Relaxed point defects in CdGe2O5 (P-1)

Each is one defect in a periodic cell, named by the atoms that it adds and removes. Nearby atoms may have rearranged, and its site needn't be the most stable one. Unless it was free, the lattice is the bulk crystal's, which may come from another functional.

Cd in place of one O atom (Cd11Ge20O49, charge -2), loosely relaxed in r2SCAN:
80
Lattice="-0.074 7.6659 -6.3391 0.7042 8.225 6.3619 9.122 5.2375 0.0593" pbc="T T T"
O 1.609 8.633 -6.072
Cd 5.657 10.654 -4.789
O 0.186 6.636 -4.744
Ge 2.743 8.705 -4.726
O 6.753 12.396 -3.878
O 2.159 10.059 -3.76
O 2.907 7.3 -3.694
O 7.564 9.969 -3.573
Ge 2.877 11.726 -3.162
Ge 8.329 11.696 -3.16
O 4.509 10.932 -2.578
O 3.503 13.387 -2.572
O 0.805 5.599 -2.543
O 9.092 13.382 -2.527
O 8.463 16.201 -2.549
O 5.223 8.166 -2.417
Cd 5.638 12.95 -1.804
Ge 1.032 4.112 -1.628
O 3.631 6.117 -1.574
O 1.919 11.478 -1.605
O 7.403 11.587 -1.569
Ge 8.565 14.761 -1.554
Cd 1.823 7.404 -1.493
Cd 7.177 7.435 -1.521
Ge 4.572 9.528 -1.503
Ge 3.205 14.758 -1.532
O 5.819 16.752 -1.541
Cd 9.342 18.084 -1.375
O 2.952 9.173 -0.9
O 8.778 8.836 -0.652
O 1.697 14.423 -0.707
O 7.032 14.457 -0.71
O 2.245 4.19 -0.335
O 4.449 14.77 -0.282
O 0.472 9.642 -0.182
Ge 3.839 5.162 -0.004
O 5.314 10.069 -0.011
Ge 2.108 10.587 0.03
Ge 0.688 15.83 0.043
Ge 6.001 15.852 0.047
O 5.591 5.808 0.137
Ge 7.754 11.023 0.102
O 9.387 11.98 0.296
O 3.553 11.805 0.399
O 7.525 16.99 0.397
O 2.972 6.687 0.833
O 1.108 12.017 0.794
O 6.513 12.274 0.824
O 4.955 17.285 0.798
Cd 6.842 8.776 0.868
O 8.285 6.482 1.034
Cd 0.446 3.041 1.41
Ge 4.962 11.652 1.473
Cd 2.621 13.592 1.531
O 3.915 4.291 1.612
Ge 6.541 6.303 1.58
Ge 1.4 6.465 1.604
O 2.334 9.562 1.575
Cd 8.005 13.734 1.585
O 6.214 15.098 1.707
Ge 8.734 16.909 1.689
Cd 4.217 8.364 1.768
O 1.323 4.908 2.436
O 4.527 13.067 2.525
O 0.774 7.687 2.703
O 5.019 10.396 2.709
O 8.961 15.472 2.702
O 5.696 7.036 2.963
Ge 1.487 9.385 3.212
Ge 5.234 14.653 3.211
Ge 6.831 9.482 3.3
O 2.279 11.053 3.657
O 3.112 8.549 3.826
O 7.602 11.119 3.795
O 6.881 13.824 3.766
Cd 4.078 10.382 4.892
Ge 7.041 12.45 4.873
O 9.695 14.346 4.853
O 5.498 11.915 5.554
O 8.355 12.295 6.052

Cd in place of one O atom (Cd11Ge20O49, charge -4), loosely relaxed in r2SCAN:
80
Lattice="-0.074 7.6659 -6.3391 0.7042 8.225 6.3619 9.122 5.2375 0.0593" pbc="T T T"
O 0.164 6.673 -4.95
Ge 2.481 8.709 -4.701
Cd 5.538 10.655 -4.739
O 2.455 10.454 -4.059
O 3.052 7.202 -3.786
O 7.479 10.001 -3.764
O 6.539 12.527 -3.73
Cd 0.372 8.461 -3.409
Ge 4.567 6.467 -3.112
Ge 3.02 11.893 -3.096
Ge 8.268 11.5 -3.01
O 0.879 5.25 -2.77
O 4.599 10.922 -2.511
O 5.282 8.138 -2.439
O 3.754 13.434 -2.356
O 8.21 16.464 -2.271
O 3.621 6.136 -1.554
O 1.984 11.417 -1.613
Ge 1.021 4.079 -1.513
Ge 4.716 9.504 -1.474
O 7.178 11.193 -1.475
Cd 5.688 12.845 -1.476
Ge 8.545 14.856 -1.481
O 5.67 16.678 -1.517
Cd 1.793 7.385 -1.434
Cd 7.167 7.457 -1.402
Ge 3.203 14.897 -1.447
Cd 9.307 18.091 -1.421
O 1.591 14.362 -0.97
O 4.778 3.836 -0.658
O 3.154 9.178 -0.7
O 8.587 9.042 -0.626
O 6.996 14.468 -0.616
O 2.187 4.254 -0.186
O 4.449 14.671 -0.184
O 5.845 9.444 -0.09
O 2.513 16.528 -0.098
Ge 2.16 10.654 0.039
Ge 3.811 5.329 0.06
Ge 7.493 10.472 0.139
O 9.484 15.175 0.06
Ge 5.924 15.868 0.138
O 5.424 6.403 0.261
O 3.803 11.661 0.337
O 9.106 11.505 0.364
O 7.437 17.025 0.409
O 8.123 6.594 0.729
O 2.735 6.777 0.749
O 1.216 12.144 0.793
O 6.541 11.954 0.882
O 4.852 17.238 0.887
Cd 4.18 8.359 1.494
Cd 2.698 13.676 1.513
Cd 7.917 13.661 1.482
Cd 0.433 3.182 1.566
Ge 6.588 6.304 1.618
Ge 1.211 6.422 1.573
O 2.409 9.797 1.64
Ge 8.783 16.892 1.568
O 4.095 4.687 1.714
O 7.706 9.591 1.713
Ge 4.99 11.611 1.657
O 6.257 15.018 1.731
O 0.629 7.847 2.422
O 6.076 7.681 2.627
O 1.415 5.102 2.701
O 5.104 10.168 2.66
O 4.559 12.961 2.679
O 9.005 15.612 2.768
Ge 1.475 9.392 3.166
Ge 6.724 9.369 3.28
O 3.059 8.384 3.566
O 7.374 11.122 3.71
O 6.876 13.87 3.842
O 2.304 10.868 4.01
O 9.598 14.278 4.73
Ge 6.971 12.409 4.811
Cd 4.1 10.376 5.087
O 8.226 12.342 6.035
Ge 0.737 8.12 6.208
